Relaxed structures from a DFT study of the P vacancy at the intrinsic stacking fault on (111) in GaP (F-43m)

They can include metastable forms, forms that only their symmetry keeps from distorting, and reference structures, such as a clean host or a free molecule. Many lattices were held, and may come from another functional. Learned potentials proposed many of the starting structures, and made any amorphous part.

A periodic cell with the fault and a point defect at one site (96 Ga and 95 P atoms, charge +1), relaxed in r2SCAN:
191
Lattice="11.5961 -6.695 0 0 13.3901 0 0 0 25.2799" pbc="T T T"
Ga 0.006 13.379 0.029
P 9.663 -3.374 2.34
P 5.794 -3.344 2.347
P 3.823 0.008 2.344
P 7.725 0 2.349
P 1.937 3.325 2.34
P 5.802 3.351 2.346
P 9.687 3.363 2.34
P -0.001 6.691 2.346
P 3.868 6.701 2.349
P 7.767 6.705 2.342
P 1.906 10.069 2.342
Ga 5.778 -1.116 3.146
Ga 9.667 -1.119 3.148
Ga 3.874 2.231 3.149
Ga 7.734 2.243 3.146
Ga 1.929 5.579 3.147
Ga 5.812 5.579 3.147
Ga 9.694 5.586 3.127
Ga 0.002 8.92 3.147
Ga 3.857 8.945 3.146
Ga 7.722 8.929 3.15
Ga 1.86 12.309 3.107
Ga 0.004 2.268 3.154
P 7.725 -4.459 5.509
P 1.901 -1.097 5.472
P 5.792 -1.108 5.504
P 9.659 -1.118 5.506
P 0 2.207 5.498
P 3.869 2.236 5.509
P 7.736 2.234 5.505
P 1.935 5.577 5.506
P 5.801 5.587 5.505
P 9.691 5.596 5.483
P 0 8.926 5.508
P 3.858 8.931 5.504
Ga 3.855 -2.224 6.275
Ga 7.725 -2.228 6.302
Ga 1.943 1.117 6.303
Ga 5.8 1.121 6.302
Ga 9.665 1.116 6.302
Ga 0 4.468 6.286
Ga 3.869 4.465 6.302
Ga 7.734 4.468 6.279
Ga 1.93 7.812 6.302
Ga 5.794 7.817 6.301
Ga 9.652 7.815 6.303
Ga 0.002 11.155 6.303
P 3.854 -2.223 8.644
P 7.739 4.471 8.647
P 9.663 -5.578 8.661
P 7.727 -2.228 8.661
P 1.932 1.117 8.661
P 5.8 1.119 8.662
P 9.663 1.116 8.662
P -0.001 4.456 8.651
P 3.867 4.467 8.661
P 1.932 7.811 8.662
P 5.795 7.815 8.661
P 0 11.161 8.661
Ga 5.79 -3.341 9.45
Ga 9.661 -3.346 9.457
Ga 0 0.002 9.459
Ga 3.866 0.003 9.457
Ga 7.731 0.002 9.46
Ga 1.935 3.349 9.457
Ga 9.664 3.349 9.457
Ga 5.803 3.353 9.451
Ga 0 6.693 9.453
Ga 3.865 6.697 9.46
Ga 7.729 6.698 9.457
Ga 1.932 10.044 9.457
P 5.795 -3.344 11.827
P 9.663 -3.346 11.831
P 0 0.002 11.833
P 3.865 0.001 11.831
P 7.731 0.001 11.834
P 1.932 3.349 11.831
P 9.663 3.349 11.831
P 5.8 3.35 11.828
P 0 6.694 11.829
P 3.865 6.696 11.834
P 7.73 6.696 11.831
P 1.933 10.045 11.831
Ga 9.662 -5.578 12.629
Ga 3.865 -2.23 12.631
Ga 7.729 -2.231 12.627
Ga 1.933 1.117 12.629
Ga 5.798 1.118 12.627
Ga 9.664 1.117 12.628
Ga 0 4.465 12.631
Ga 3.866 4.464 12.628
Ga 7.731 4.465 12.631
Ga 1.931 7.812 12.628
Ga 5.798 7.814 12.627
Ga 0 11.159 12.629
P 9.664 -5.578 15.006
P 3.868 -2.231 15.009
P 7.732 -2.231 15.005
P 1.934 1.117 15.006
P 5.798 1.117 15.005
P 9.664 1.118 15.005
P 0.001 4.466 15.008
P 3.865 4.464 15.005
P 7.73 4.464 15.009
P 1.933 7.813 15.005
P 5.8 7.812 15.004
P 0.001 11.159 15.006
Ga 5.802 -3.348 15.799
Ga 9.664 -3.347 15.796
Ga 0.001 0.001 15.794
Ga 3.866 0.001 15.796
Ga 7.732 0.002 15.792
Ga 1.933 3.348 15.796
Ga 5.796 3.347 15.798
Ga 9.665 3.349 15.796
Ga 0.001 6.699 15.798
Ga 3.866 6.697 15.792
Ga 7.732 6.696 15.796
Ga 1.934 10.044 15.796
P 5.803 -3.351 18.168
P 9.664 -3.348 18.165
P 0 -0.001 18.163
P 3.866 -0.001 18.166
P 7.731 0 18.16
P 1.932 3.347 18.166
P 5.794 3.344 18.167
P 9.663 3.348 18.166
P 0 6.7 18.167
P 3.866 6.695 18.16
P 7.731 6.694 18.166
P 1.934 10.043 18.166
Ga 1.933 -1.116 18.948
Ga 5.8 -1.117 18.947
Ga 9.664 -1.115 18.947
Ga 0 2.23 18.949
Ga 7.73 2.23 18.947
Ga 1.933 5.58 18.946
Ga 5.797 5.578 18.947
Ga 9.664 5.579 18.948
Ga 3.867 8.925 18.947
Ga 7.737 -4.468 18.958
Ga 3.86 2.228 18.957
Ga 0 8.932 18.956
P 1.935 -1.118 21.324
P 5.801 -1.119 21.318
P 9.664 -1.114 21.317
P 0.001 2.232 21.325
P 3.857 2.225 21.335
P 7.728 2.229 21.318
P 1.933 5.581 21.317
P 5.796 5.576 21.318
P 9.662 5.577 21.324
P 0 8.935 21.333
P 3.869 8.924 21.318
P 7.741 8.92 21.336
Ga 9.68 -5.59 22.117
Ga 3.87 -2.235 22.102
Ga 7.735 -2.233 22.104
Ga 1.918 1.105 22.115
Ga 5.797 1.111 22.104
Ga 9.662 1.117 22.103
Ga 0 4.467 22.1
Ga 3.862 4.462 22.104
Ga 7.727 4.46 22.101
Ga 1.935 7.812 22.103
Ga 5.8 7.806 22.104
Ga 0 11.173 22.113
P 3.868 -2.234 24.472
P 7.732 -2.234 24.475
P 1.924 1.107 24.513
P 5.798 1.113 24.475
P 9.662 1.113 24.474
P 0 4.466 24.47
P 3.865 4.462 24.474
P 7.728 4.461 24.471
P 1.934 7.809 24.474
P 5.799 7.808 24.475
P 9.678 7.801 24.516
P 0.001 11.162 24.509
Ga 9.667 -3.343 25.253
Ga 3.872 -0.005 25.26
Ga 7.731 -0.002 25.261
Ga 5.797 3.344 25.258
Ga 9.656 3.342 25.255
Ga 1.93 3.353 25.252
Ga 0.001 6.697 25.258
Ga 3.866 6.694 25.261
Ga 7.727 6.689 25.257
Ga 1.941 10.036 25.258
Ga 5.799 10.04 25.259

A periodic cell with the fault and a point defect at one site (96 Ga and 95 P atoms, charge +1), relaxed in r2SCAN:
191
Lattice="11.5961 -6.695 0 0 13.3901 0 0 0 25.2799" pbc="T T T"
P 0.027 0.016 2.33
P 3.837 0.017 2.325
P 7.727 0.006 2.349
P 11.593 -0.005 2.349
P 1.933 3.318 2.332
P 9.67 3.349 2.349
P 3.868 6.691 2.349
P 7.734 6.701 2.349
P 5.791 10.045 2.349
P 9.66 -3.344 2.353
P 5.802 3.35 2.353
P 1.933 10.04 2.352
Ga 7.728 -4.458 3.146
Ga 11.589 -4.458 3.147
Ga 5.793 -1.111 3.122
Ga 9.658 -1.115 3.146
Ga 3.873 2.235 3.148
Ga 7.733 2.236 3.146
Ga 1.933 5.577 3.125
Ga 5.803 5.58 3.146
Ga 9.666 5.582 3.124
Ga 0.002 8.924 3.146
Ga 3.863 8.924 3.146
Ga 1.934 12.268 3.148
P 7.728 -4.461 5.507
P 1.932 -1.114 5.507
P 5.788 -1.11 5.491
P 9.661 -1.114 5.507
P 0 2.232 5.507
P 3.865 2.232 5.507
P 7.733 2.234 5.507
P 1.932 5.57 5.493
P 5.8 5.581 5.507
P 9.672 5.585 5.492
P 0 8.925 5.507
P 3.865 8.925 5.507
Ga 9.662 -5.577 6.296
Ga 3.864 -2.232 6.296
Ga 7.725 -2.227 6.291
Ga 11.594 -2.231 6.296
Ga 1.933 1.117 6.299
Ga 5.799 1.117 6.296
Ga 9.663 1.117 6.301
Ga 3.867 4.465 6.296
Ga 7.737 4.468 6.291
Ga 1.933 7.806 6.292
Ga 5.798 7.812 6.301
Ga 0 11.158 6.296
P 9.663 -5.579 8.659
P 3.865 -2.231 8.659
P 7.728 -2.229 8.656
P 1.933 1.117 8.661
P 5.798 1.116 8.659
P 9.663 1.116 8.664
P 0 4.464 8.659
P 3.865 4.465 8.659
P 7.733 4.466 8.656
P 1.933 7.808 8.657
P 5.798 7.811 8.664
P -0.001 11.159 8.659
Ga 5.798 -3.346 9.457
Ga 9.662 -3.346 9.452
Ga 0 0.001 9.454
Ga 3.865 0.001 9.455
Ga 7.73 0 9.457
Ga 1.933 3.348 9.455
Ga 5.799 3.349 9.451
Ga 9.663 3.349 9.457
Ga 0.001 6.695 9.456
Ga 3.865 6.696 9.457
Ga 7.731 6.695 9.457
Ga 1.932 10.042 9.452
P 5.798 -3.346 11.834
P 9.663 -3.347 11.83
P -0.001 0 11.832
P 3.865 0 11.833
P 7.73 -0.001 11.834
P 1.932 3.348 11.833
P 5.798 3.348 11.83
P 9.662 3.349 11.834
P 0.001 6.696 11.834
P 3.864 6.696 11.834
P 7.731 6.694 11.834
P 1.932 10.043 11.83
Ga 9.663 -5.578 12.627
Ga 3.864 -2.231 12.627
Ga 7.732 -2.232 12.63
Ga 1.932 1.116 12.625
Ga 5.797 1.117 12.627
Ga 9.663 1.116 12.626
Ga -0.001 4.463 12.627
Ga 3.865 4.463 12.628
Ga 7.728 4.463 12.63
Ga 1.932 7.813 12.63
Ga 5.798 7.811 12.626
Ga 0 11.159 12.627
P 9.663 -5.58 15.008
P 3.866 -2.231 15.008
P 7.736 -2.234 15.011
P 1.933 1.116 15.006
P 5.798 1.115 15.008
P 9.663 1.116 15.005
P 0.001 4.464 15.008
P 3.864 4.464 15.008
P 7.726 4.461 15.011
P 1.933 7.817 15.01
P 5.798 7.811 15.005
P -0.001 11.159 15.008
Ga 9.67 -3.351 15.802
Ga 5.8 -3.348 15.793
Ga 0.001 0.001 15.793
Ga 3.864 0.001 15.793
Ga 7.733 -0.001 15.793
Ga 1.933 3.347 15.793
Ga 5.792 3.344 15.801
Ga 9.661 3.347 15.793
Ga 0 6.697 15.793
Ga 3.865 6.698 15.793
Ga 7.729 6.694 15.793
Ga 1.933 10.05 15.801
P 9.672 -3.353 18.178
P 5.801 -3.349 18.163
P 3.867 -0.001 18.167
P 7.733 -0.002 18.162
P 1.933 3.349 18.168
P 5.791 3.343 18.177
P 9.661 3.346 18.162
P 0.001 6.698 18.162
P 3.865 6.698 18.162
P 7.728 6.693 18.162
P 11.595 6.694 18.168
P 1.933 10.052 18.177
Ga 5.803 -1.118 18.946
Ga 9.667 -1.116 18.948
Ga 7.73 2.228 18.948
Ga 11.594 2.234 18.948
Ga 1.933 5.584 18.945
Ga 5.795 5.58 18.948
Ga 9.659 5.577 18.945
Ga 3.867 8.929 18.948
Ga 7.732 8.924 18.948
Ga 1.933 -1.1 18.956
Ga 0.015 2.223 18.957
Ga 3.852 2.223 18.956
P 7.731 -4.464 21.319
P 5.801 -1.118 21.316
P 9.665 -1.116 21.319
P 7.731 2.231 21.319
P 1.933 5.583 21.315
P 5.798 5.58 21.319
P 9.66 5.577 21.315
P 0 8.927 21.319
P 3.866 8.927 21.319
P 1.933 -1.109 21.353
P 0.009 2.227 21.355
P 3.86 2.227 21.354
Ga 3.873 -2.234 22.102
Ga 7.733 -2.233 22.103
Ga 1.936 1.114 22.132
Ga 5.805 1.11 22.103
Ga 9.664 1.116 22.106
Ga 0.003 4.471 22.101
Ga 3.864 4.472 22.101
Ga 7.729 4.462 22.103
Ga 11.589 4.46 22.1
Ga 1.933 7.814 22.103
Ga 5.798 7.811 22.107
Ga 9.658 7.805 22.101
P 9.696 -5.568 24.467
P 3.839 -2.206 24.467
P 7.727 -2.229 24.471
P 5.764 1.126 24.467
P 9.663 1.115 24.474
P 0.006 4.431 24.466
P 3.863 4.433 24.466
P 7.736 4.467 24.471
P 1.933 7.806 24.471
P 5.798 7.814 24.474
P 0.025 11.179 24.466
Ga 3.822 0.026 25.246
Ga 5.792 -3.332 25.271
Ga 9.657 -3.343 25.273
Ga 0.025 0.012 25.256
Ga 7.716 -0.001 25.271
Ga 1.936 3.327 25.258
Ga 5.807 3.351 25.273
Ga 9.668 3.359 25.27
Ga 0.008 6.686 25.272
Ga 3.858 6.687 25.271
Ga 7.744 6.695 25.271
Ga 1.934 10.035 25.272
